Relaxed structures: R-3m NaScO2(0001) on P63mc ZnO(0001)A

4 cells of NaScO2(0001) on 4 of ZnO(0001)A, with [11-20] along [11-20]; the film is strained by +2.4% and +2.4% in the plane and −0.9% along its normal. The learned potential PET-MAD placed the film on the substrate, for up to three pairs of terminations. DFT then relaxed up to 6 Å on each side of the interface, with the rest of the substrate held and the rest of the film rigid, and the same atoms of each slab alone.

The interface (16 Na, 68 O, 16 Sc and 36 Zn atoms), relaxed in r2SCAN+rVV10:
136
Lattice="6.4641 0 0 -3.232 5.5981 0 0 0 57.6" pbc="T T F"
Zn -1.613 2.806 6.906
O 4.848 1.049 7.737
O -0.096 3.686 7.74
O 3.323 3.684 7.742
O 1.618 0.936 7.82
Zn 1.617 4.67 8.142
Zn 0.112 1.802 8.513
Zn 3.119 1.806 8.513
Zn -1.619 4.796 8.518
O 1.618 4.664 10.216
O -0.006 1.868 10.457
O 3.228 1.868 10.461
O -1.617 4.663 10.46
Zn 4.846 0.889 11.007
Zn 0.039 3.752 11.009
Zn 3.193 3.752 11.01
Zn 1.614 0.933 11.051
O 1.616 0.933 12.994
O 4.848 0.933 12.994
O 0 3.732 12.994
O 3.232 3.732 12.994
Zn 0 1.866 13.619
Zn 3.232 1.866 13.619
Zn -1.616 4.665 13.619
Zn 1.616 4.665 13.619
O 0 1.866 15.595
O 3.232 1.866 15.595
O -1.616 4.665 15.595
O 1.616 4.665 15.595
Zn 1.616 0.933 16.22
Zn 4.848 0.933 16.22
Zn 0 3.732 16.22
Zn 3.232 3.732 16.22
O 1.616 0.933 18.196
O 4.848 0.933 18.196
O 0 3.732 18.196
O 3.232 3.732 18.196
Zn 0 1.866 18.821
Zn 3.232 1.866 18.821
Zn -1.616 4.665 18.821
Zn 1.616 4.665 18.821
O 0 1.866 20.797
O 3.232 1.866 20.797
O -1.616 4.665 20.797
O 1.616 4.665 20.797
Zn 1.616 0.933 21.422
Zn 4.848 0.933 21.422
Zn 0 3.732 21.422
Zn 3.232 3.732 21.422
O 1.616 0.933 23.398
O 4.848 0.933 23.398
O 0 3.732 23.398
O 3.232 3.732 23.398
Zn 0 1.866 24.023
Zn 3.232 1.866 24.023
Zn -1.616 4.665 24.023
Zn 1.616 4.665 24.023
O -0.014 1.824 25.983
O 3.243 1.823 25.982
O -1.617 4.663 26.042
O 1.614 4.748 25.954
Zn 0.097 3.689 26.527
Zn 3.132 3.689 26.524
Zn 1.614 0.987 26.657
Zn 4.846 0.939 26.824
Zn -1.619 4.512 28.433
O 0.067 3.724 28.468
O 3.159 3.724 28.465
O 1.613 0.889 28.684
O 4.844 1.113 28.745
Zn 0.026 2.056 29.339
Zn 3.199 2.057 29.338
Na 0.287 5.246 29.961
Na 2.927 5.243 29.956
O -0.011 1.676 31.334
O 3.232 1.676 31.333
O -1.622 4.498 31.399
O 1.61 4.492 31.523
Sc 1.61 0.746 32.408
Sc -0.01 3.544 32.44
Sc 3.231 3.544 32.439
Sc 4.843 0.757 32.512
O 1.61 2.595 33.522
O 4.842 2.612 33.539
O -0.017 5.441 33.534
O 3.238 5.441 33.534
Na 0.01 1.687 35.104
Na 3.21 1.687 35.103
Na -1.622 4.497 35.093
Na 1.61 4.478 35.099
O 1.61 0.754 36.675
O 4.842 0.754 36.675
O -0.006 3.553 36.675
O 3.226 3.553 36.675
Sc 1.61 2.621 37.764
Sc 4.842 2.621 37.764
Sc -0.006 5.42 37.764
Sc 3.226 5.42 37.764
O -0.006 1.687 38.851
O 3.226 1.687 38.851
O -1.622 4.486 38.851
O 1.61 4.486 38.851
Na 1.61 0.755 40.415
Na 4.842 0.755 40.415
Na -0.006 3.554 40.415
Na 3.226 3.554 40.415
O 1.61 2.62 41.978
O 4.842 2.62 41.978
O -0.006 5.419 41.978
O 3.226 5.419 41.978
Sc -0.006 1.688 43.066
Sc 3.226 1.688 43.066
Sc -1.622 4.487 43.066
Sc 1.61 4.487 43.066
O 1.61 0.754 44.154
O 4.842 0.754 44.154
O -0.006 3.553 44.154
O 3.226 3.553 44.154
Na 1.609 2.609 45.707
Na 4.841 2.609 45.707
Na -0.007 5.432 45.735
Na 3.225 5.432 45.735
O -1.623 4.508 47.25
O 1.609 4.508 47.25
O -0.006 1.658 47.28
O 3.226 1.658 47.28
Sc -0.007 3.535 48.284
Sc 3.225 3.535 48.284
Sc 1.608 0.789 48.419
Sc 4.84 0.789 48.419
O 1.61 2.661 49.349
O 4.842 2.661 49.349
O -0.006 5.362 49.461
O 3.226 5.362 49.461
Na -1.62 4.413 50.732
Na 1.612 4.413 50.732

The strained slab of R-3m NaScO2(0001) alone (16 Na, 32 O and 16 Sc atoms), relaxed in r2SCAN+rVV10:
64
Lattice="6.4641 0 0 -3.232 5.5981 0 0 0 34.56" pbc="T T F"
Na -0.007 5.482 6.971
Na 3.225 5.482 6.971
O -1.623 4.536 8.195
O 1.609 4.536 8.195
O -0.008 1.637 8.312
O 3.224 1.637 8.312
Sc -0.008 3.508 9.251
Sc 3.224 3.508 9.251
Sc 1.608 0.765 9.388
Sc 4.841 0.765 9.388
O 1.609 2.641 10.382
O 4.841 2.641 10.382
O -0.008 5.387 10.418
O 3.225 5.387 10.418
Na -0.008 1.692 11.986
Na 3.224 1.692 11.986
Na -1.624 4.465 11.958
Na 1.608 4.465 11.958
O 1.608 0.747 13.541
O 4.84 0.747 13.541
O -0.008 3.546 13.541
O 3.224 3.546 13.541
Sc 1.608 2.613 14.63
Sc 4.84 2.613 14.63
Sc -0.008 5.413 14.63
Sc 3.224 5.413 14.63
O -0.008 1.68 15.717
O 3.224 1.68 15.717
O -1.624 4.479 15.717
O 1.608 4.479 15.717
Na 1.608 0.748 17.28
Na 4.84 0.748 17.28
Na -0.008 3.547 17.28
Na 3.224 3.547 17.28
O 1.608 2.613 18.843
O 4.84 2.613 18.843
O -0.008 5.412 18.843
O 3.224 5.412 18.843
Sc -0.008 1.681 19.933
Sc 3.224 1.681 19.933
Sc -1.624 4.48 19.933
Sc 1.608 4.48 19.933
O 1.608 0.747 21.02
O 4.84 0.747 21.02
O -0.008 3.546 21.02
O 3.224 3.546 21.02
Na 1.607 2.602 22.573
Na 4.839 2.602 22.573
Na -0.009 5.425 22.601
Na 3.223 5.425 22.601
O -0.008 1.651 24.146
O 3.224 1.651 24.146
O -1.625 4.501 24.116
O 1.607 4.501 24.116
Sc -0.009 3.528 25.15
Sc 3.223 3.528 25.15
Sc 1.606 0.782 25.284
Sc 4.838 0.782 25.284
O 1.607 2.654 26.215
O 4.839 2.654 26.215
O -0.008 5.355 26.327
O 3.224 5.355 26.327
Na -1.623 4.406 27.598
Na 1.61 4.406 27.598

The interface (16 Na, 68 O, 16 Sc and 36 Zn atoms), relaxed in r2SCAN+rVV10:
136
Lattice="6.4641 0 0 -3.232 5.5981 0 0 0 60.48" pbc="T T F"
O 1.612 0.902 7.726
O -0.032 3.749 7.732
O 3.259 3.75 7.73
Zn -1.618 4.667 8.235
Zn 0.236 2.005 8.308
Zn 2.99 2.005 8.304
Zn 1.613 4.393 8.298
O -0.012 1.861 10.248
O 3.242 1.861 10.244
O 1.615 4.678 10.241
O -1.617 4.666 10.284
Zn 1.615 0.912 10.883
Zn 4.846 0.931 10.886
Zn -0.019 3.743 10.882
Zn 3.249 3.742 10.882
O 1.616 0.933 12.853
O 4.848 0.933 12.853
O 0 3.732 12.853
O 3.232 3.732 12.853
Zn 0 1.866 13.478
Zn 3.232 1.866 13.478
Zn -1.616 4.665 13.478
Zn 1.616 4.665 13.478
O 0 1.866 15.454
O 3.232 1.866 15.454
O -1.616 4.665 15.454
O 1.616 4.665 15.454
Zn 1.616 0.933 16.079
Zn 4.848 0.933 16.079
Zn 0 3.732 16.079
Zn 3.232 3.732 16.079
O 1.616 0.933 18.055
O 4.848 0.933 18.055
O 0 3.732 18.055
O 3.232 3.732 18.055
Zn 0 1.866 18.68
Zn 3.232 1.866 18.68
Zn -1.616 4.665 18.68
Zn 1.616 4.665 18.68
O 0 1.866 20.656
O 3.232 1.866 20.656
O -1.616 4.665 20.656
O 1.616 4.665 20.656
Zn 1.616 0.933 21.281
Zn 4.848 0.933 21.281
Zn 0 3.732 21.281
Zn 3.232 3.732 21.281
O 1.616 0.933 23.257
O 4.848 0.933 23.257
O 0 3.732 23.257
O 3.232 3.732 23.257
Zn 0 1.866 23.882
Zn 3.232 1.866 23.882
Zn -1.616 4.665 23.882
Zn 1.616 4.665 23.882
O 1.623 4.659 25.845
O 0.059 1.829 25.871
O 3.189 1.828 25.871
O -1.607 4.717 25.871
Zn 4.857 0.959 26.384
Zn -0.02 3.708 26.384
Zn 3.268 3.709 26.371
Zn 1.625 0.925 26.706
O 3.229 3.729 28.34
O 4.862 0.901 28.351
O 0.03 3.729 28.351
Zn 1.63 4.652 28.588
O 1.634 0.918 28.803
Zn -0.111 1.925 29.207
Zn 3.388 1.95 29.189
Zn -1.615 4.48 29.189
O -1.573 2.768 30.299
Na 4.48 1.272 32.06
Na -0.485 3.869 32.06
O -0.38 2.076 33.436
O 1.212 4.889 33.355
O 2.926 2.039 33.496
O -1.927 4.829 33.496
Sc 6.146 0.176 34.412
Sc 1.296 2.972 34.412
Sc 2.875 0.197 34.519
Sc 4.488 2.998 34.562
O 1.253 1.133 35.556
O 4.517 1.107 35.594
O -0.325 3.917 35.594
O 2.861 3.937 35.559
Na -0.329 2.046 37.12
Na 2.872 2.056 37.14
Na 1.282 4.848 37.118
Na -1.969 4.867 37.14
O 2.888 0.189 38.709
O 6.12 0.189 38.709
O 1.272 2.988 38.709
O 4.504 2.988 38.709
Sc 1.271 1.122 39.798
Sc 4.503 1.122 39.798
Sc -0.345 3.921 39.798
Sc 2.887 3.921 39.798
O -0.344 2.055 40.885
O 2.888 2.055 40.885
O -1.96 4.854 40.885
O 1.272 4.854 40.885
Na 2.887 0.189 42.448
Na 6.119 0.189 42.448
Na 1.271 2.988 42.448
Na 4.503 2.988 42.448
O 1.272 1.122 44.011
O 4.504 1.122 44.011
O -0.344 3.921 44.011
O 2.888 3.921 44.011
Sc -0.345 2.055 45.1
Sc 2.887 2.055 45.1
Sc -1.961 4.854 45.1
Sc 1.271 4.854 45.1
O 2.888 0.189 46.188
O 6.12 0.189 46.188
O 1.272 2.988 46.188
O 4.504 2.988 46.188
Na 1.281 1.115 47.741
Na 2.897 3.914 47.741
Na 4.492 1.127 47.769
Na -0.356 3.926 47.769
O 2.913 2.04 49.314
O -0.364 2.065 49.284
O -1.935 4.839 49.314
O 1.252 4.864 49.284
Sc 6.135 0.179 50.318
Sc 1.287 2.978 50.318
Sc 2.856 0.205 50.452
Sc 4.472 3.004 50.452
O 1.236 1.142 51.383
O 2.852 3.941 51.383
O 4.554 1.093 51.495
O -0.294 3.892 51.495
Na -0.28 2.02 52.766
Na 1.336 4.819 52.766
